Relaxed crystal structures

Zn2OTe (I-42d), relaxed in r2SCAN:
{"group": "I-42d", "cell": {"a": 5.294, "c": 10.55}, "sites": [["Zn", "8d", 0.1475, 0.25, 0.125], ["O", "4a", 0, 0, 0], ["Te", "4b", 0, 0, 0.5]]}

Cd2OTe (I-42d), relaxed in LAK:
{"group": "I-42d", "cell": {"a": 5.907, "c": 11.505}, "sites": [["Cd", "8d", 0.157, 0.25, 0.125], ["O", "4a", 0, 0, 0], ["Te", "4b", 0, 0, 0.5]]}
